Relaxed point defects in Sn2CPO6 (P21/c)

Each is one defect in a periodic cell, named by the atoms that it adds and removes. Nearby atoms may have rearranged, and its site needn't be the most stable one. Unless it was free, the lattice is the bulk crystal's, which may come from another functional.

Sn in place of one C atom (C15O96P16Sn33, charge -2), loosely relaxed in r2SCAN:
160
Lattice="9.5046 -5.8989 -0.1027 9.5046 5.8989 -0.1027 2.6075 0 22.0721" pbc="T T T"
O 11.895 -0.694 0.083
O 16.689 -1.263 0.202
C 11.681 3.64 0.242
O 7.128 -1.272 0.282
O 2.582 -1.064 0.319
C 6.769 -2.47 0.384
C 6.888 3.423 0.444
Sn 10.591 0.718 0.948
O 10.873 3.149 1.063
O 5.904 -2.91 1.193
O 6.111 2.964 1.327
Sn 10.483 -4.921 1.406
Sn 12.594 -2.118 1.39
Sn 15.155 0.726 1.384
Sn 5.76 0.701 1.49
O 10.696 -2.89 1.719
O 12.222 0.976 2.326
O 16.955 0.888 2.395
O 7.547 0.825 2.516
O 2.783 0.775 2.654
O 14.274 1.829 3.407
P 12.751 1.53 3.642
O 4.829 1.771 3.65
O 9.475 -4.247 3.705
O 9.562 1.755 3.651
P 7.954 -4.449 3.835
P 8.063 1.453 3.82
Sn 10.298 -2.219 3.865
Sn 15.065 -2.068 3.911
P 3.352 1.356 3.948
Sn 10.221 3.783 3.905
Sn 5.51 -2.047 4.001
O 7.405 2.805 4.147
O 12.144 2.876 4.057
O 7.349 -3.075 4.159
O 12.115 -3.306 4.366
O 17.154 0.43 4.84
O 12.602 0.484 4.758
O 7.81 0.433 4.945
O 3.317 0.276 5.048
O 14.814 -2.406 6.021
O 10.03 3.466 6.035
O 5.272 -2.381 6.089
O 9.99 -2.588 6.162
O 10.428 -0.128 6.727
O 15.178 -0.014 6.85
Sn 12.286 0.869 6.81
O 0.95 -0.038 6.882
Sn 17.084 0.91 6.877
O 5.726 -0.026 6.962
Sn 2.842 0.921 6.999
Sn 7.644 0.884 6.976
P 14.584 -1.397 7.138
P 9.847 4.499 7.137
P 9.832 -1.479 7.166
P 5.106 -1.397 7.246
O 17.835 -1.123 7.311
O 8.315 -1.158 7.449
O 13.059 -1.143 7.364
O 3.595 -1.125 7.544
O 5.666 -2.037 8.526
O 15.121 -1.984 8.455
O 10.384 -1.906 8.546
O 10.403 3.939 8.458
Sn 7.531 -2.246 9.447
Sn 12.235 -2.21 9.435
Sn 7.491 3.643 9.447
Sn 12.246 3.697 9.404
O 16.819 0.019 9.651
O 12.07 0.071 9.735
O 7.316 0.021 9.773
O 2.522 0.068 9.818
C 15.913 0.457 10.414
C 11.121 -5.393 10.478
O 10.738 -4.2 10.545
C 6.403 0.457 10.527
C 11.155 0.502 10.489
O 15.53 1.649 10.479
O 10.75 1.69 10.542
O 6.014 1.649 10.583
O 15.611 -1.737 11.297
O 6.1 -1.735 11.412
O 10.867 -1.689 11.395
C 10.472 -0.499 11.438
C 15.221 -0.546 11.353
O 10.811 4.208 11.35
C 10.427 5.4 11.416
C 5.709 -0.545 11.467
O 14.309 -0.103 12.105
O 19.027 -0.055 12.075
O 4.795 -0.102 12.218
O 9.558 -0.056 12.189
Sn 14.129 -3.715 12.38
Sn 9.371 2.23 12.443
Sn 14.139 2.191 12.361
Sn 9.362 -3.67 12.465
O 15.968 1.906 13.327
O 11.214 -3.95 13.395
O 6.457 1.916 13.441
O 11.212 2.005 13.41
O 13.276 1.087 14.428
O 18.016 1.091 14.44
O 8.517 1.093 14.524
O 3.767 1.076 14.556
P 11.754 -4.556 14.698
P 11.762 1.365 14.695
P 16.493 1.363 14.666
P 6.997 1.362 14.771
Sn 13.991 -0.952 14.873
Sn 9.245 -0.935 14.942
Sn 18.736 -0.944 14.867
O 20.648 -0.032 14.895
Sn 4.501 -0.955 15.027
O 11.147 -0.015 14.959
O 15.885 -0.002 15.019
O 6.396 -0.01 15.112
O 16.272 2.41 15.75
O 11.543 -3.555 15.832
O 11.576 2.341 15.852
O 6.787 2.392 15.87
O 13.625 -0.512 16.888
O 18.642 -0.522 16.92
O 9.16 -0.5 16.997
O 4.217 -0.486 17.061
O 14.174 -2.851 17.676
O 9.439 -2.908 17.778
O 9.49 2.983 17.807
O 14.222 3.07 17.785
Sn 11.303 -3.895 17.919
Sn 16.126 2.136 17.886
P 18.352 -1.555 18.026
P 13.508 -1.519 18.041
Sn 11.37 2.037 17.957
Sn 6.552 2.119 18.006
O 16.834 -1.808 18.126
P 8.846 -1.522 18.1
P 13.562 4.415 18.115
O 7.324 -1.74 18.214
O 12.007 -1.862 18.314
O 12.058 4.081 18.349
O 14.031 -0.871 19.312
O 9.349 -0.963 19.435
O 18.843 -0.981 19.359
O 4.572 -0.834 19.505
Sn 11.172 -0.781 20.445
O 15.79 -2.861 20.535
Sn 15.745 -0.513 20.463
Sn 6.358 -0.386 20.543
O 15.817 3.143 20.535
Sn 11.132 5.188 20.503
O 10.911 -3.037 20.696
O 10.967 2.879 20.712
O 14.295 1.599 21.091
C 14.848 2.722 21.219
C 10.045 -3.477 21.505
O 19.186 1.226 21.502
C 10.115 2.428 21.529
C 15.212 -3.345 21.573
O 9.733 1.236 21.614
O 5.128 1.411 21.63

Sn in place of one C atom (C15O96P16Sn33, charge +1, atomic moments summing to 0.8 μB), loosely relaxed in r2SCAN:
160
Lattice="9.5046 -5.8989 -0.1027 9.5046 5.8989 -0.1027 2.6075 0 22.0721" pbc="T T T"
O 16.667 -1.212 0.218
O 2.501 -1.232 0.343
O 7.231 -1.182 0.31
C 11.634 3.479 0.303
C 6.919 -2.391 0.444
C 6.807 3.487 0.4
O 11.937 -0.902 0.456
O 10.781 2.992 1.109
Sn 11.833 -2.747 1.175
Sn 10.711 0.7 1.202
O 5.931 3.017 1.18
O 9.984 -3.317 1.268
O 6.083 -2.847 1.274
Sn 5.806 0.686 1.308
Sn 15.28 0.782 1.273
Sn 10.02 -5.35 1.687
O 7.564 0.925 2.394
O 17.038 0.878 2.429
O 2.707 0.965 2.389
O 12.343 1.006 2.403
O 12.105 -2.718 3.3
O 9.612 1.801 3.479
O 4.755 1.929 3.519
O 14.379 1.889 3.464
P 3.236 1.723 3.632
P 8.106 1.487 3.712
P 12.871 1.581 3.723
O 9.515 -4.294 3.781
P 7.971 -4.462 3.899
Sn 9.737 -2.047 3.883
Sn 15.163 -1.982 3.87
Sn 5.545 -1.991 4.002
Sn 10.306 3.792 3.97
O 7.493 -3.001 4.129
O 7.456 2.818 4.119
O 12.236 2.937 4.077
O 7.94 0.427 4.812
O 12.69 0.555 4.835
O 17.072 0.474 4.89
O 2.813 1.051 4.905
O 10.033 -2.387 5.925
O 14.808 -2.332 5.912
O 5.316 -2.41 6.048
O 10.04 3.451 6.035
O 5.749 -0.007 6.726
O 10.496 -0.037 6.78
O 0.954 -0.051 6.88
O 15.192 -0.019 6.929
Sn 7.648 0.912 6.888
Sn 12.397 0.901 6.922
Sn 17.087 0.879 7.007
P 9.864 -1.396 7.094
P 14.589 -1.418 7.12
P 5.095 -1.337 7.128
Sn 2.786 0.98 7.055
P 9.846 4.489 7.148
O 13.07 -1.158 7.347
O 8.35 -1.114 7.342
O 17.836 -1.136 7.29
O 3.58 -1.041 7.298
O 15.123 -2.118 8.375
O 10.407 -2.049 8.366
O 5.611 -1.883 8.465
O 10.396 3.912 8.455
Sn 12.199 -2.234 9.444
Sn 7.433 -2.205 9.451
Sn 7.422 3.6 9.531
Sn 12.202 3.649 9.465
O 16.716 0.014 9.602
O 7.277 0.076 9.72
O 11.989 0.052 9.659
O 2.516 0.055 9.762
C 15.851 0.48 10.399
C 11.145 -5.4 10.454
O 10.764 -4.206 10.537
C 6.389 0.509 10.506
C 11.122 0.512 10.453
O 15.488 1.677 10.475
O 6.014 1.704 10.599
O 10.784 1.717 10.552
O 10.765 -1.689 11.295
O 15.558 -1.713 11.283
O 10.867 4.198 11.33
O 6.07 -1.698 11.354
C 5.704 -0.5 11.447
C 10.421 -0.485 11.394
C 15.187 -0.515 11.366
C 10.483 5.392 11.411
O 19.104 -0.077 12.099
O 4.824 -0.062 12.238
O 14.315 -0.074 12.164
O 9.552 -0.035 12.191
Sn 14.11 -3.689 12.439
Sn 14.115 2.204 12.434
Sn 9.363 -3.697 12.474
Sn 9.37 2.232 12.502
O 15.955 1.964 13.393
O 11.201 -3.908 13.456
O 6.448 1.981 13.502
O 11.211 1.975 13.462
O 18.027 1.088 14.422
O 8.518 1.112 14.544
O 13.272 1.101 14.524
O 3.769 1.098 14.583
P 11.759 -4.521 14.747
P 16.516 1.375 14.693
P 7.002 1.396 14.808
P 11.752 1.37 14.764
Sn 18.761 -0.939 14.892
Sn 4.51 -0.933 15.027
Sn 9.236 -0.933 14.956
Sn 14.005 -0.93 14.989
O 20.65 0.012 14.971
O 11.137 0.002 15.086
O 15.896 0.021 15.059
O 6.388 0.034 15.158
O 16.351 2.402 15.818
O 11.586 -3.515 15.891
O 6.826 2.423 15.928
O 11.547 2.377 15.902
O 9.033 -0.556 17.026
O 18.58 -0.501 16.955
O 4.258 -0.584 17.104
O 13.809 -0.528 17.081
O 9.477 -2.932 17.83
O 14.218 -2.923 17.829
O 14.209 2.925 17.756
Sn 16.121 2.001 17.878
O 9.454 3.011 17.865
Sn 11.354 -3.896 17.954
Sn 11.302 2.009 17.962
Sn 6.648 2.079 18.02
P 18.338 -1.513 18.082
P 13.601 4.285 18.118
P 8.851 -1.57 18.156
P 13.607 -1.567 18.184
O 16.825 -1.782 18.278
O 7.339 -1.859 18.41
O 12.081 -1.837 18.422
O 12.085 4.013 18.403
O 18.881 -0.923 19.393
O 4.659 -1.048 19.529
O 9.4 -0.956 19.455
O 14.114 -1.008 19.523
Sn 11.241 -0.737 20.391
Sn 11.245 5.179 20.413
Sn 6.48 -0.69 20.473
Sn 15.823 -0.637 20.622
O 10.991 -2.958 20.694
O 16.038 -2.975 20.671
O 11 2.925 20.745
O 15.841 2.891 20.675
O 5.168 1.193 21.249
C 15.234 -3.627 21.389
O 14.417 1.325 21.375
C 14.889 2.502 21.384
C 10.111 2.493 21.524
C 10.195 -3.392 21.565
O 9.744 1.291 21.597
O 19.377 1.298 21.61

Sn in place of one C atom (C15O96P16Sn33, charge -1, atomic moments summing to 0.7 μB), loosely relaxed in r2SCAN:
160
Lattice="9.5046 -5.8989 -0.1027 9.5046 5.8989 -0.1027 2.6075 0 22.0721" pbc="T T T"
O 11.976 -0.666 0.111
O 16.672 -1.258 0.194
C 11.708 3.616 0.238
O 7.138 -1.26 0.298
O 2.576 -1.085 0.287
C 6.782 -2.458 0.402
C 6.852 3.432 0.42
Sn 10.583 0.735 0.999
O 10.926 3.103 1.08
O 5.918 -2.903 1.21
Sn 12.538 -2.197 1.308
O 6.04 2.971 1.27
Sn 5.768 0.682 1.444
Sn 15.169 0.735 1.361
Sn 10.369 -4.883 1.554
O 10.648 -2.822 1.699
O 12.219 0.866 2.389
O 16.964 0.895 2.402
O 7.536 0.867 2.489
O 2.739 0.863 2.646
O 14.279 1.81 3.402
O 9.548 1.802 3.619
O 9.483 -4.219 3.676
P 12.766 1.493 3.672
O 4.808 1.79 3.651
P 7.953 -4.443 3.847
P 8.047 1.503 3.79
Sn 15.029 -2.079 3.904
P 3.315 1.447 3.94
Sn 10.253 3.801 3.912
Sn 5.491 -2.057 4.014
Sn 10.236 -2.134 3.959
O 12.147 2.844 4.042
O 7.388 2.865 4.089
O 7.358 -3.068 4.17
O 12.14 -3.141 4.263
O 17.184 0.433 4.847
O 12.642 0.477 4.814
O 7.797 0.496 4.922
O 3.21 0.395 5.049
O 14.826 -2.39 5.989
O 10.042 3.472 6.025
O 10.003 -2.583 6.146
O 5.248 -2.41 6.087
O 10.449 -0.139 6.731
O 0.95 -0.045 6.92
O 5.729 -0.048 6.915
O 15.196 -0.021 6.862
Sn 12.307 0.867 6.863
Sn 17.104 0.895 6.912
Sn 7.637 0.878 6.973
P 14.594 -1.404 7.133
Sn 2.835 0.915 7.056
P 9.85 4.483 7.149
P 9.838 -1.481 7.172
P 5.096 -1.406 7.231
O 17.837 -1.145 7.312
O 8.323 -1.161 7.431
O 13.072 -1.15 7.362
O 3.589 -1.116 7.519
O 15.133 -2.027 8.43
O 5.653 -2.034 8.516
O 10.387 -1.941 8.536
O 10.401 3.899 8.459
Sn 12.234 3.665 9.431
Sn 7.503 -2.256 9.466
Sn 12.234 -2.234 9.454
Sn 7.482 3.623 9.47
O 16.799 0.007 9.646
O 12.065 0.054 9.727
O 2.52 0.047 9.813
O 7.3 0.015 9.766
C 15.899 0.451 10.413
C 11.126 -5.406 10.477
O 10.752 -4.209 10.544
C 6.39 0.455 10.523
C 11.156 0.491 10.486
O 15.52 1.645 10.478
O 10.761 1.683 10.544
O 6.004 1.649 10.58
O 15.593 -1.742 11.294
O 10.81 4.198 11.349
O 6.082 -1.737 11.404
O 10.86 -1.7 11.384
C 10.471 -0.508 11.435
C 15.21 -0.548 11.357
C 10.432 5.393 11.417
C 5.695 -0.545 11.464
O 14.308 -0.103 12.12
O 19.035 -0.06 12.079
O 4.785 -0.1 12.219
O 9.562 -0.065 12.192
Sn 14.117 -3.709 12.38
Sn 14.122 2.189 12.368
Sn 9.364 -3.669 12.459
Sn 9.369 2.222 12.45
O 15.959 1.92 13.33
O 11.209 -3.932 13.406
O 6.451 1.916 13.433
O 11.208 1.992 13.42
O 18.017 1.1 14.428
O 8.51 1.09 14.52
O 13.27 1.088 14.453
O 3.764 1.089 14.563
P 11.751 -4.544 14.704
P 11.756 1.367 14.712
P 16.498 1.382 14.663
P 6.991 1.365 14.761
Sn 9.245 -0.935 14.941
Sn 13.998 -0.946 14.901
Sn 18.741 -0.937 14.859
O 20.648 -0.021 14.899
Sn 4.487 -0.948 15.019
O 11.141 -0.007 15.002
O 15.883 0.029 15.047
O 6.384 0.002 15.123
O 16.298 2.443 15.743
O 11.541 -3.547 15.843
O 6.787 2.41 15.852
O 11.568 2.358 15.859
O 13.663 -0.531 16.94
O 18.645 -0.499 16.915
O 9.116 -0.504 17.002
O 4.2 -0.505 17.063
O 14.183 -2.887 17.72
O 14.21 3.038 17.744
O 9.416 -2.909 17.782
Sn 16.118 2.112 17.846
O 9.462 2.997 17.795
Sn 11.285 -3.909 17.916
Sn 11.329 2.027 17.947
P 18.342 -1.531 18.015
Sn 6.599 2.121 17.963
O 16.82 -1.775 18.11
P 13.525 -1.552 18.075
P 8.834 -1.522 18.112
P 13.559 4.379 18.1
O 12.018 -1.878 18.342
O 7.307 -1.745 18.276
O 12.057 4.058 18.366
O 9.358 -0.965 19.441
O 18.837 -0.969 19.354
O 14.043 -0.933 19.371
O 4.599 -0.902 19.496
Sn 11.198 -0.779 20.427
Sn 15.773 -0.399 20.417
Sn 6.426 -0.511 20.458
O 15.86 3.084 20.547
Sn 11.144 5.173 20.469
O 15.995 -2.852 20.563
O 10.921 -3.029 20.711
O 10.962 2.878 20.714
O 14.316 1.566 21.094
C 14.873 2.687 21.226
C 10.058 -3.464 21.522
C 15.317 -3.396 21.466
O 19.198 1.238 21.524
O 5.172 1.435 21.538
C 10.104 2.434 21.524
O 9.733 1.237 21.617

Sn in place of one P atom (C16O96P15Sn33, charge +1), loosely relaxed in r2SCAN:
160
Lattice="9.5046 -5.8989 -0.1027 9.5046 5.8989 -0.1027 2.6075 0 22.0721" pbc="T T T"
O 12.042 -1.678 -0.078
O 3.007 -1.24 0.168
O 16.544 -1.255 0.324
C 12.006 3.513 0.262
O 10.799 -3.441 0.467
C 6.658 3.455 0.533
C 6.605 -2.517 0.598
O 7.052 -1.326 0.643
O 11.147 3.236 1.134
Sn 15.193 0.523 1.341
O 5.776 3.025 1.33
O 5.732 -2.98 1.363
Sn 10.516 1.024 1.449
Sn 10.429 -5.295 1.606
Sn 5.573 0.766 1.757
O 17.031 0.911 2.313
O 7.51 1.045 2.53
O 12.299 1.012 2.478
O 2.778 1.077 2.562
O 9.602 -4.058 3.349
O 9.622 2.001 3.394
O 14.356 1.806 3.633
P 8.084 -4.352 3.697
O 4.824 1.898 3.678
P 12.838 1.569 3.813
P 8.128 1.662 3.787
Sn 10.312 -1.951 3.902
P 3.293 1.643 3.896
O 7.49 -2.982 4.03
Sn 5.559 -2.069 4.048
Sn 15.099 -1.949 3.985
O 12.189 -2.891 4.121
O 12.241 2.948 4.148
Sn 10.417 3.985 4.053
O 7.497 3.003 4.172
O 17.477 0.563 4.753
O 12.551 0.535 4.899
O 8.089 0.651 4.926
O 3.067 0.606 4.989
O 10.033 -2.282 5.935
O 14.836 -2.398 6.017
O 10.092 3.519 6.049
O 5.386 -2.408 6.127
O 15.284 -0.007 6.729
O 5.789 0.005 6.815
O 1.029 -0.004 6.929
O 10.513 0.038 6.873
Sn 17.172 0.957 6.855
Sn 7.668 0.989 6.999
Sn 12.405 0.964 6.98
P 9.88 -1.333 7.133
P 14.645 -1.347 7.119
Sn 2.917 0.951 7.089
P 5.176 -1.346 7.212
P 9.894 4.545 7.18
O 13.133 -1.058 7.349
O 17.887 -1.067 7.294
O 3.656 -1.07 7.438
O 8.375 -1.046 7.411
O 10.435 -2.027 8.38
O 15.171 -1.916 8.438
O 5.704 -1.888 8.544
O 10.432 3.937 8.475
Sn 12.239 -2.224 9.429
Sn 12.269 3.697 9.449
Sn 7.519 -2.145 9.538
O 16.806 0.105 9.649
Sn 7.463 3.713 9.554
O 12.039 0.063 9.654
O 2.543 0.085 9.782
O 7.304 0.145 9.775
C 11.164 0.518 10.44
C 15.904 0.558 10.408
C 11.156 -5.372 10.458
O 10.782 -4.176 10.539
C 6.368 0.568 10.511
O 10.804 1.72 10.511
O 15.543 1.759 10.478
O 5.953 1.752 10.558
O 10.847 -1.673 11.32
O 15.558 -1.64 11.279
C 15.183 -0.44 11.335
O 10.848 4.226 11.323
O 6.113 -1.629 11.4
C 10.483 -0.474 11.399
C 5.681 -0.449 11.442
C 10.467 5.421 11.396
O 14.267 0.004 12.078
O 19.068 -0.042 12.06
O 4.739 -0.04 12.174
O 9.605 -0.018 12.184
Sn 14.057 -3.663 12.383
Sn 9.403 2.284 12.368
Sn 14.146 2.289 12.377
Sn 9.387 -3.666 12.475
O 15.97 1.949 13.333
O 11.216 -3.929 13.444
O 6.414 1.909 13.377
O 11.242 2.109 13.367
O 18.007 1.101 14.437
O 8.504 1.163 14.449
O 13.284 1.193 14.461
O 3.746 1.085 14.634
P 11.75 1.387 14.618
P 11.717 -4.594 14.737
O 11.195 -0.044 14.719
P 6.99 1.435 14.71
P 16.494 1.408 14.667
Sn 18.706 -0.963 14.794
Sn 13.964 -0.89 14.891
Sn 9.26 -0.813 14.931
O 11.13 5.798 14.936
Sn 4.511 -0.919 15.06
O 15.849 0.082 15.092
O 6.387 0.115 15.219
O 11.397 2.224 15.848
O 6.81 2.539 15.758
O 16.296 2.478 15.753
O 11.435 -3.668 15.913
O 13.551 -0.553 16.948
O 18.601 -0.613 16.883
O 9.4 -0.04 16.956
O 4.113 -0.653 17.146
O 14.108 -2.949 17.584
O 13.943 2.82 17.741
O 9.249 2.851 17.715
Sn 11.004 1.678 17.825
Sn 15.908 1.969 17.764
Sn 6.505 2.062 17.777
Sn 11.222 -4.024 17.989
O 9.301 -3.282 17.977
P 13.411 -1.646 18.025
P 18.255 -1.638 17.958
O 16.705 -1.797 18.105
P 13.382 4.189 18.121
Sn 8.795 -1.442 18.16
O 11.918 -1.99 18.257
O 6.825 -1.757 18.299
O 11.882 3.999 18.45
O 14.015 -1.129 19.343
O 18.762 -1.143 19.32
O 4.473 -1.181 19.584
O 8.504 -0.74 20.087
Sn 6.392 -0.957 20.172
Sn 15.914 -0.786 20.176
Sn 11.133 5.07 20.29
O 16.24 -3.113 20.434
O 15.962 2.799 20.523
O 10.516 -2.893 20.708
Sn 10.652 -0.574 20.884
O 10.841 2.803 20.888
C 15.344 -3.749 21.029
O 5.649 0.895 21.061
C 15.112 2.415 21.399
O 18.994 1.245 21.548
C 9.789 -3.437 21.581
O 14.673 1.264 21.558
C 9.955 2.432 21.688
O 9.567 1.233 21.845
C 14.376 -2.895 21.939

Sn in place of one P atom (C16O96P15Sn33, charge -1), loosely relaxed in r2SCAN:
160
Lattice="9.5046 -5.8989 -0.1027 9.5046 5.8989 -0.1027 2.6075 0 22.0721" pbc="T T T"
O 11.908 -1.235 0.237
O 16.661 -1.247 0.243
C 11.529 -2.428 0.334
O 2.36 -1.229 0.446
C 6.816 3.454 0.446
C 11.505 3.476 0.415
C 6.846 -2.48 0.573
O 7.312 -1.31 0.637
O 10.692 -2.878 1.165
O 5.904 2.998 1.2
O 10.623 3.007 1.199
Sn 10.488 -5.212 1.303
O 5.894 -2.92 1.267
Sn 15.268 0.64 1.255
Sn 10.501 0.734 1.444
Sn 5.724 0.732 1.53
O 17.042 0.955 2.334
O 12.33 1.002 2.413
O 2.773 0.96 2.481
O 7.516 0.981 2.562
O 9.572 -4.054 3.552
O 4.813 1.861 3.552
O 9.579 1.893 3.586
O 14.346 1.859 3.573
P 8.057 -4.342 3.747
P 12.83 1.59 3.739
P 3.295 1.571 3.784
P 8.075 1.594 3.843
Sn 10.27 -2.029 3.911
Sn 15.054 -2.004 3.885
Sn 10.314 3.914 3.935
O 12.174 -2.969 4.019
Sn 5.546 -2.026 3.983
O 7.433 -2.978 4.081
O 12.197 2.955 4.057
O 7.428 2.943 4.194
O 17.343 0.54 4.773
O 3.109 0.561 4.922
O 12.575 0.567 4.855
O 7.913 0.575 4.976
O 14.776 -2.372 5.954
O 10.078 -2.343 6.016
O 10.091 3.544 6.019
O 5.345 -2.337 6.084
O 15.238 0.003 6.745
O 10.488 0.036 6.84
Sn 17.128 0.958 6.829
O 0.989 0.033 6.9
O 5.752 0.047 6.889
Sn 12.384 0.977 6.913
Sn 2.886 0.98 6.983
Sn 7.653 0.979 7.016
P 14.605 -1.354 7.082
P 9.882 -1.338 7.147
P 9.88 4.566 7.135
P 5.14 -1.324 7.207
O 13.098 -1.059 7.343
O 17.866 -1.064 7.269
O 8.364 -1.066 7.407
O 3.62 -1.049 7.449
O 15.153 -1.958 8.381
O 10.419 3.984 8.448
O 5.677 -1.919 8.518
O 10.42 -1.942 8.453
Sn 12.237 -2.191 9.445
Sn 12.254 3.746 9.413
Sn 7.529 -2.2 9.457
Sn 7.472 3.691 9.462
O 16.808 0.067 9.616
O 7.334 0.087 9.747
O 12.071 0.097 9.681
O 2.532 0.123 9.797
C 11.158 0.546 10.429
C 15.924 0.519 10.397
C 11.129 -5.343 10.459
O 10.751 -4.15 10.543
C 6.416 0.513 10.501
O 10.768 1.739 10.469
O 15.573 1.721 10.482
O 6.001 1.696 10.556
O 15.563 -1.683 11.245
O 10.851 -1.641 11.33
C 15.214 -0.48 11.329
O 10.817 4.248 11.303
O 6.174 -1.681 11.402
C 5.75 -0.501 11.447
C 10.463 -0.449 11.377
C 10.428 5.439 11.38
O 19.018 -0.036 12.037
O 9.549 0 12.123
O 14.328 -0.025 12.104
O 4.823 -0.086 12.197
Sn 14.071 -3.729 12.386
Sn 9.372 2.286 12.362
Sn 14.163 2.262 12.392
Sn 9.357 -3.668 12.516
O 11.238 2.098 13.314
O 11.205 -3.985 13.433
O 6.407 1.963 13.434
O 15.973 1.969 13.398
O 18.013 1.071 14.444
O 8.51 1.167 14.434
O 13.28 1.173 14.402
O 3.757 0.99 14.536
O 11.198 -0.074 14.62
P 11.741 1.359 14.563
P 11.744 -4.653 14.709
P 7.002 1.426 14.74
P 16.507 1.398 14.72
Sn 18.691 -0.995 14.831
Sn 13.969 -0.899 14.865
Sn 9.256 -0.834 14.923
Sn 4.571 -0.998 15.007
O 11.122 5.763 14.952
O 15.852 0.064 15.104
O 6.412 0.071 15.163
O 11.398 2.191 15.793
O 16.363 2.446 15.82
O 6.827 2.472 15.84
O 11.557 -3.708 15.885
O 18.559 -0.664 16.906
O 13.473 -0.541 16.885
O 9.472 -0.136 16.87
O 4.159 -0.659 17.036
O 14.132 -2.878 17.603
O 14.123 2.87 17.697
Sn 11.091 1.681 17.818
O 9.302 2.823 17.771
O 9.45 -3.398 17.892
Sn 6.483 2.042 17.898
Sn 16.113 2.051 17.917
Sn 11.351 -4.108 17.96
P 18.288 -1.676 18.024
P 13.393 -1.592 18.003
P 13.481 4.206 18.062
Sn 9.123 -1.514 18.223
O 11.915 -1.994 18.265
O 16.751 -1.86 18.25
O 11.969 3.953 18.345
O 7.152 -1.836 18.477
O 18.856 -1.138 19.337
O 13.96 -0.978 19.293
O 4.529 -1.084 19.469
O 9.476 -0.697 19.941
Sn 6.457 -0.806 20.293
Sn 15.802 -0.726 20.257
Sn 11.275 5.043 20.251
O 15.557 -2.994 20.547
O 15.688 2.887 20.748
O 11.04 2.829 20.819
O 11.006 -3 20.887
Sn 11.237 -0.656 20.919
C 14.734 -3.431 21.402
O 19.174 1.268 21.533
C 14.792 2.472 21.532
C 10.101 -3.449 21.634
O 4.855 1.275 21.606
O 14.405 1.277 21.608
C 10.194 2.432 21.659
O 9.927 1.22 21.884
